Relaxed structures: Im-3m Mo(110) on R3m InSe(0001)

8 cells of Mo(110) on 4 of InSe(0001), with [3-31] along [10-10]; the film is strained by +2.7% and −2.7% in the plane and −0.1% along its normal. The learned potential PET-MAD placed the film on the substrate, for up to three pairs of terminations. DFT then relaxed up to 6 Å on each side of the interface, with the rest of the substrate held and the rest of the film rigid, and the same atoms of each slab alone.

The interface (In24Mo48Se24), relaxed in r2SCAN+rVV10:
96
Lattice="0 6.9663 0 -8.044 0 0 0 0 50.4" pbc="T T F"
Se -8.039 0.006 7.556
Se -4.017 0.006 7.556
Se -6.028 3.489 7.556
Se -2.006 3.489 7.556
In -8.039 2.328 8.83
In -4.017 2.328 8.83
In -6.028 5.812 8.83
In -2.006 5.812 8.83
In -4.022 2.322 11.625
In 0 2.322 11.625
In -6.033 5.805 11.625
In -2.011 5.805 11.625
Se -4.022 0 12.896
Se 0 0 12.896
Se -6.033 3.483 12.896
Se -2.011 3.483 12.896
Se -4.022 2.322 16
Se 0 2.322 16
Se -6.033 5.805 16
Se -2.011 5.805 16
In -6.033 1.161 17.269
In -2.011 1.161 17.269
In -4.022 4.644 17.269
In 0 4.644 17.269
In -6.033 1.161 20.057
In -2.011 1.161 20.057
In -4.022 4.644 20.057
In 0 4.644 20.057
Se -4.022 2.322 21.328
Se 0 2.322 21.328
Se -6.033 5.805 21.328
Se -2.011 5.805 21.328
Se -6.033 1.161 24.432
Se -2.011 1.161 24.432
Se -4.022 4.644 24.432
Se 0 4.644 24.432
In -6.003 3.463 25.667
In -2.018 3.465 25.71
In -4.002 6.964 25.691
In -0.017 0.028 25.914
In -7.965 3.695 27.783
In -3.962 2.855 27.909
In -4.925 0.056 28.4
In -7.671 6.254 29.173
Se -2.542 0.127 29.876
Se -7.069 1.979 30.018
Se -1.89 3.612 30.076
Se -5.004 4.503 30.075
Mo -1.359 5.718 31.761
Mo -4.364 6.625 31.815
Mo -5.412 2.313 31.95
Mo -7.426 0.419 32
Mo -2.394 1.528 31.956
Mo -0.3 3.148 31.955
Mo -3.415 3.974 32.031
Mo -6.439 4.911 32.079
Mo -5.888 0.121 34.118
Mo -0.873 0.96 34.101
Mo -3.885 1.831 34.123
Mo -2.897 6.214 34.056
Mo -6.871 2.693 34.179
Mo -1.862 3.609 34.206
Mo -4.928 4.481 34.205
Mo -7.964 5.311 34.197
Mo -7.408 0.537 36.37
Mo -2.39 1.396 36.358
Mo -5.404 2.276 36.374
Mo -0.382 3.137 36.382
Mo -3.385 4.031 36.37
Mo -6.405 4.907 36.377
Mo -1.381 5.778 36.371
Mo -4.394 6.641 36.371
Mo -5.905 0.104 38.604
Mo -0.877 0.974 38.604
Mo -3.894 1.845 38.604
Mo -6.91 2.716 38.604
Mo -1.883 3.587 38.604
Mo -4.899 4.458 38.604
Mo -7.916 5.328 38.604
Mo -2.888 6.199 38.604
Mo -7.409 0.539 40.827
Mo -2.382 1.41 40.827
Mo -5.398 2.281 40.827
Mo -0.371 3.151 40.827
Mo -3.387 4.022 40.827
Mo -6.404 4.893 40.827
Mo -1.376 5.764 40.827
Mo -4.393 6.635 40.827
Mo -5.902 0.101 42.944
Mo -0.875 0.972 42.944
Mo -3.891 1.843 42.944
Mo -6.908 2.714 42.944
Mo -1.88 3.584 42.944
Mo -4.897 4.455 42.944
Mo -7.913 5.326 42.944
Mo -2.886 6.197 42.944

The strained slab of Im-3m Mo(110) alone (Mo48), relaxed in r2SCAN+rVV10:
48
Lattice="0 6.9663 0 -8.044 0 0 0 0 24" pbc="T T F"
Mo -7.394 0.482 6.516
Mo -2.366 1.353 6.515
Mo -5.383 2.224 6.515
Mo -0.355 3.094 6.515
Mo -3.372 3.965 6.515
Mo -6.388 4.835 6.515
Mo -1.361 5.706 6.515
Mo -4.377 6.577 6.516
Mo -5.886 0.047 8.643
Mo -0.858 0.918 8.643
Mo -3.874 1.789 8.643
Mo -6.891 2.659 8.643
Mo -1.864 3.53 8.643
Mo -4.88 4.401 8.643
Mo -7.897 5.272 8.643
Mo -2.869 6.142 8.643
Mo -7.394 0.482 10.874
Mo -2.366 1.353 10.874
Mo -5.383 2.223 10.874
Mo -0.355 3.094 10.874
Mo -3.372 3.965 10.874
Mo -6.389 4.836 10.874
Mo -1.361 5.706 10.874
Mo -4.378 6.577 10.874
Mo -5.886 0.047 13.105
Mo -0.858 0.918 13.105
Mo -3.875 1.788 13.105
Mo -6.891 2.659 13.105
Mo -1.864 3.53 13.105
Mo -4.88 4.401 13.105
Mo -7.897 5.272 13.105
Mo -2.869 6.142 13.105
Mo -7.39 0.482 15.328
Mo -2.363 1.353 15.328
Mo -5.379 2.224 15.328
Mo -0.352 3.095 15.328
Mo -3.368 3.966 15.328
Mo -6.385 4.836 15.328
Mo -1.357 5.707 15.328
Mo -4.374 6.578 15.328
Mo -5.883 0.044 17.445
Mo -0.856 0.915 17.445
Mo -3.873 1.786 17.445
Mo -6.889 2.657 17.445
Mo -1.861 3.528 17.445
Mo -4.878 4.398 17.445
Mo -7.894 5.269 17.445
Mo -2.867 6.14 17.445
